Relaxed structures from a DFT study of AlMe3 adsorbed on fluorinated anatase TiO2(001), with 4.7 terminal F per nm²

They can include metastable forms and reference structures, such as a clean host or a free molecule. Learned potentials proposed many of the starting structures, and made any amorphous part.

A slab (AlC3F12H9O66Ti36), relaxed in r2SCAN+rVV10 with the first 57 atoms held:
127
Lattice="11.3252 0 0 0 11.3252 0 0 0 31" pbc="T T F"
F 3.768 4.335 5.008
F 7.544 4.325 5
F 11.319 4.337 5.009
F 3.769 6.906 5.009
F 7.546 6.896 5.016
F 11.319 6.907 5.008
O 3.77 1.609 5.82
O 7.545 1.607 5.821
O 11.318 1.609 5.819
O 3.769 9.633 5.819
O 7.543 9.63 5.817
O 11.322 9.633 5.818
Ti 3.769 3.296 6.407
Ti 7.545 3.295 6.405
Ti 11.319 3.296 6.407
Ti 3.769 7.946 6.407
Ti 7.545 7.944 6.408
Ti 11.32 7.946 6.406
Ti 3.769 11.283 6.59
Ti 7.544 11.28 6.59
Ti 11.319 11.283 6.589
O 1.882 3.5 6.858
O 5.658 3.503 6.857
O 9.432 3.503 6.857
O 1.882 7.74 6.858
O 5.657 7.74 6.858
O 9.433 7.743 6.859
O 1.882 11.284 6.949
O 5.657 11.283 6.949
O 9.432 11.28 6.949
O 3.77 3.715 8.383
O 7.545 3.715 8.383
O 11.32 3.714 8.383
O 3.77 7.529 8.384
O 7.545 7.529 8.384
O 11.32 7.528 8.384
O 3.769 11.283 8.504
O 7.545 11.282 8.504
O 11.319 11.285 8.504
Ti 1.884 3.74 8.813
Ti 5.659 3.74 8.813
Ti 9.433 3.74 8.813
Ti 1.882 7.504 8.814
Ti 5.657 7.505 8.814
Ti 9.433 7.505 8.814
Ti 1.882 11.285 8.899
Ti 5.657 11.286 8.899
Ti 9.432 11.286 8.899
O 1.883 5.622 9.229
O 5.657 5.622 9.229
O 9.433 5.622 9.229
O 1.882 1.847 9.27
O 5.657 1.847 9.27
O 9.431 1.847 9.27
O 1.881 9.396 9.271
O 5.657 9.396 9.271
O 9.433 9.396 9.272
O 1.917 3.741 10.798
O 5.657 3.743 10.813
O 9.398 3.74 10.798
O 1.874 7.494 10.847
O 5.657 7.503 10.847
O 9.44 7.494 10.847
O 1.897 11.291 10.86
O 5.657 11.288 10.852
O 9.417 11.291 10.86
Ti 1.893 1.863 11.191
Ti 5.657 1.867 11.196
Ti 9.421 1.863 11.192
Ti 1.885 5.62 11.256
Ti 5.657 5.637 11.263
Ti 9.429 5.62 11.256
Ti 1.854 9.369 11.29
Ti 5.657 9.382 11.288
Ti 9.46 9.369 11.29
O 3.774 1.845 11.593
O 7.54 1.845 11.594
O 11.319 1.875 11.57
O 11.32 5.516 11.644
O 3.772 5.585 11.694
O 7.541 5.585 11.693
O 3.769 9.408 11.718
O 7.545 9.408 11.719
O 11.32 9.446 11.656
O 1.882 1.944 13.147
O 9.431 1.944 13.147
O 5.657 1.846 13.154
O 1.875 5.483 13.235
O 5.657 5.519 13.242
O 9.437 5.481 13.233
O 5.657 9.64 13.244
O 1.873 9.55 13.254
O 9.441 9.549 13.255
Ti 3.769 1.867 13.499
Ti 7.544 1.866 13.499
Ti 11.319 1.888 13.455
Ti 11.319 5.53 13.646
F 11.319 7.441 13.567
Ti 3.779 5.237 13.676
Ti 7.535 5.237 13.676
Ti 3.761 9.832 13.677
Ti 7.553 9.831 13.678
Ti 11.32 9.699 13.755
O 11.319 0.174 14.044
O 3.726 0.206 14.245
O 7.588 0.205 14.246
O 3.813 3.551 14.222
O 7.5 3.55 14.223
O 11.319 3.654 14.198
F 3.712 6.216 15.128
F 7.605 6.213 15.129
F 3.789 8.799 15.086
F 7.525 8.798 15.087
F 11.323 9.202 15.444
H 0.862 6.64 15.751
H 10.415 6.628 15.754
C 11.306 6.005 15.889
Al 11.312 3.918 16.038
H 1.898 2.243 16.444
H 9.417 2.223 16.437
H 2.546 3.877 16.505
H 8.754 3.852 16.511
C 9.627 3.248 16.768
C 1.679 3.268 16.77
H 11.31 5.816 16.977
H 1.634 3.225 17.863
H 9.677 3.2 17.861

A slab (AlC3F12H9O66Ti36), relaxed in r2SCAN+rVV10 with the first 57 atoms held:
127
Lattice="11.3252 0 0 0 11.3252 0 0 0 31" pbc="T T F"
F 3.768 4.335 5.008
F 7.544 4.325 5
F 11.319 4.337 5.009
F 3.769 6.906 5.009
F 7.546 6.896 5.016
F 11.319 6.907 5.008
O 3.77 1.609 5.82
O 7.545 1.607 5.821
O 11.318 1.609 5.819
O 3.769 9.633 5.819
O 7.543 9.63 5.817
O 11.322 9.633 5.818
Ti 3.769 3.296 6.407
Ti 7.545 3.295 6.405
Ti 11.319 3.296 6.407
Ti 3.769 7.946 6.407
Ti 7.545 7.944 6.408
Ti 11.32 7.946 6.406
Ti 3.769 11.283 6.59
Ti 7.544 11.28 6.59
Ti 11.319 11.283 6.589
O 1.882 3.5 6.858
O 5.658 3.503 6.857
O 9.432 3.503 6.857
O 1.882 7.74 6.858
O 5.657 7.74 6.858
O 9.433 7.743 6.859
O 1.882 11.284 6.949
O 5.657 11.283 6.949
O 9.432 11.28 6.949
O 3.77 3.715 8.383
O 7.545 3.715 8.383
O 11.32 3.714 8.383
O 3.77 7.529 8.384
O 7.545 7.529 8.384
O 11.32 7.528 8.384
O 3.769 11.283 8.504
O 7.545 11.282 8.504
O 11.319 11.285 8.504
Ti 1.884 3.74 8.813
Ti 5.659 3.74 8.813
Ti 9.433 3.74 8.813
Ti 1.882 7.504 8.814
Ti 5.657 7.505 8.814
Ti 9.433 7.505 8.814
Ti 1.882 11.285 8.899
Ti 5.657 11.286 8.899
Ti 9.432 11.286 8.899
O 1.883 5.622 9.229
O 5.657 5.622 9.229
O 9.433 5.622 9.229
O 1.882 1.847 9.27
O 5.657 1.847 9.27
O 9.431 1.847 9.27
O 1.881 9.396 9.271
O 5.657 9.396 9.271
O 9.433 9.396 9.272
O 1.923 3.746 10.801
O 5.659 3.736 10.809
O 9.388 3.747 10.791
O 1.928 7.493 10.827
O 5.665 7.504 10.846
O 9.391 7.488 10.833
O 1.834 11.287 10.874
O 5.659 11.292 10.853
O 9.472 11.289 10.878
Ti 1.816 1.867 11.22
Ti 5.65 1.863 11.207
Ti 9.48 1.866 11.213
Ti 1.969 5.627 11.225
Ti 5.661 5.634 11.239
Ti 9.36 5.618 11.222
Ti 1.859 9.368 11.29
Ti 5.663 9.387 11.287
Ti 9.458 9.364 11.29
O 3.749 1.836 11.605
O 7.55 1.849 11.605
O 11.31 1.969 11.603
O 11.323 5.557 11.605
O 3.801 5.566 11.652
O 7.528 5.566 11.671
O 11.321 9.302 11.656
O 3.775 9.434 11.707
O 7.548 9.434 11.705
O 1.842 1.936 13.196
O 5.651 1.854 13.166
O 9.451 2.009 13.179
O 5.659 5.516 13.219
O 9.415 5.511 13.198
O 1.924 5.603 13.187
O 5.666 9.615 13.244
O 1.887 9.426 13.259
O 9.431 9.426 13.261
Ti 11.323 5.532 13.439
Ti 3.734 1.861 13.484
Ti 7.536 1.883 13.487
O 0 0.052 13.716
Ti 11.285 1.864 13.665
Ti 7.529 5.244 13.674
Ti 3.789 5.254 13.674
Ti 0 9.593 13.744
Ti 3.765 9.806 13.677
Ti 7.561 9.821 13.681
F 11.312 7.328 13.953
O 3.709 0.184 14.219
O 7.636 0.208 14.207
O 3.789 3.565 14.184
O 7.513 3.565 14.249
O 0.118 3.835 14.167
F 3.775 6.202 15.144
F 7.543 6.285 15.075
F 3.828 8.801 15.106
F 7.501 8.869 15.145
F -0.001 9.396 15.498
H 9.97 1.075 15.619
C 10.878 1.591 15.946
Al 0.16 3.603 16.003
H 0.302 0.828 16.165
H 10.23 5.876 16.287
H 9.107 4.541 16.432
H 2.558 2.716 16.473
H 2.508 4.463 16.679
C 10.13 4.849 16.666
C 1.932 3.543 16.816
H 10.569 1.972 16.937
H 10.195 4.945 17.754
H 1.812 3.416 17.898

A slab (AlC3F12H9O66Ti36), relaxed in r2SCAN+rVV10 with the first 57 atoms held:
127
Lattice="11.3252 0 0 0 11.3252 0 0 0 31" pbc="T T F"
F 3.768 4.335 5.008
F 7.544 4.325 5
F 11.319 4.337 5.009
F 3.769 6.906 5.009
F 7.546 6.896 5.016
F 11.319 6.907 5.008
O 3.77 1.609 5.82
O 7.545 1.607 5.821
O 11.318 1.609 5.819
O 3.769 9.633 5.819
O 7.543 9.63 5.817
O 11.322 9.633 5.818
Ti 3.769 3.296 6.407
Ti 7.545 3.295 6.405
Ti 11.319 3.296 6.407
Ti 3.769 7.946 6.407
Ti 7.545 7.944 6.408
Ti 11.32 7.946 6.406
Ti 3.769 11.283 6.59
Ti 7.544 11.28 6.59
Ti 11.319 11.283 6.589
O 1.882 3.5 6.858
O 5.658 3.503 6.857
O 9.432 3.503 6.857
O 1.882 7.74 6.858
O 5.657 7.74 6.858
O 9.433 7.743 6.859
O 1.882 11.284 6.949
O 5.657 11.283 6.949
O 9.432 11.28 6.949
O 3.77 3.715 8.383
O 7.545 3.715 8.383
O 11.32 3.714 8.383
O 3.77 7.529 8.384
O 7.545 7.529 8.384
O 11.32 7.528 8.384
O 3.769 11.283 8.504
O 7.545 11.282 8.504
O 11.319 11.285 8.504
Ti 1.884 3.74 8.813
Ti 5.659 3.74 8.813
Ti 9.433 3.74 8.813
Ti 1.882 7.504 8.814
Ti 5.657 7.505 8.814
Ti 9.433 7.505 8.814
Ti 1.882 11.285 8.899
Ti 5.657 11.286 8.899
Ti 9.432 11.286 8.899
O 1.883 5.622 9.229
O 5.657 5.622 9.229
O 9.433 5.622 9.229
O 1.882 1.847 9.27
O 5.657 1.847 9.27
O 9.431 1.847 9.27
O 1.881 9.396 9.271
O 5.657 9.396 9.271
O 9.433 9.396 9.272
O 1.882 3.736 10.784
O 5.718 3.749 10.814
O 9.371 3.748 10.813
O 1.873 7.492 10.847
O 5.64 7.516 10.844
O 9.459 7.516 10.847
O 1.887 11.281 10.892
O 5.657 11.281 10.877
O 9.425 11.283 10.876
Ti 1.883 1.857 11.178
Ti 5.665 1.869 11.181
Ti 9.419 1.87 11.18
Ti 1.881 5.587 11.183
Ti 5.713 5.631 11.197
Ti 9.38 5.63 11.198
Ti 1.88 9.35 11.241
Ti 5.67 9.385 11.256
Ti 9.42 9.387 11.256
O 7.542 1.842 11.605
O 3.774 1.939 11.589
O 11.314 1.93 11.583
O 3.793 5.52 11.601
O 11.296 5.508 11.608
O 7.547 5.624 11.685
O 0.011 9.491 11.749
O 3.75 9.465 11.744
O 7.546 9.408 11.773
O 1.882 5.396 13.144
O 5.652 1.906 13.182
O 9.433 1.91 13.178
O 1.881 2.009 13.164
O 5.662 5.616 13.236
O 9.431 5.603 13.24
Ti 11.318 1.984 13.447
O 1.874 9.129 13.367
O 5.636 9.486 13.35
O 9.456 9.497 13.356
Ti 7.543 1.894 13.481
Ti 3.769 1.986 13.455
Ti 3.788 5.365 13.455
Ti 11.303 5.351 13.464
Ti 3.815 9.796 13.643
Ti 11.271 9.82 13.65
Ti 7.545 5.297 13.669
Ti 7.543 9.814 13.733
O 0.055 0.194 14.029
O 3.704 0.171 13.978
O 3.817 3.716 14.142
F 3.455 7.156 14.149
O 7.541 0.195 14.212
O 7.54 3.603 14.191
O 11.278 3.7 14.164
F 0.308 7.132 14.165
Al 1.877 8.014 14.992
F 7.546 6.278 15.127
F 7.544 8.898 15.231
F 0.494 9.194 15.409
F 3.252 9.204 15.412
H 2.042 0.911 15.991
H 2.055 2.687 15.976
H 4.454 1.773 16.061
H 1.901 5.718 16.165
C 1.894 6.767 16.492
C 2.316 1.801 16.562
C 3.793 1.795 16.935
H 1.016 6.879 17.134
H 2.777 6.895 17.125
H 4.045 0.918 17.531
H 1.693 1.816 17.458
H 4.062 2.687 17.504
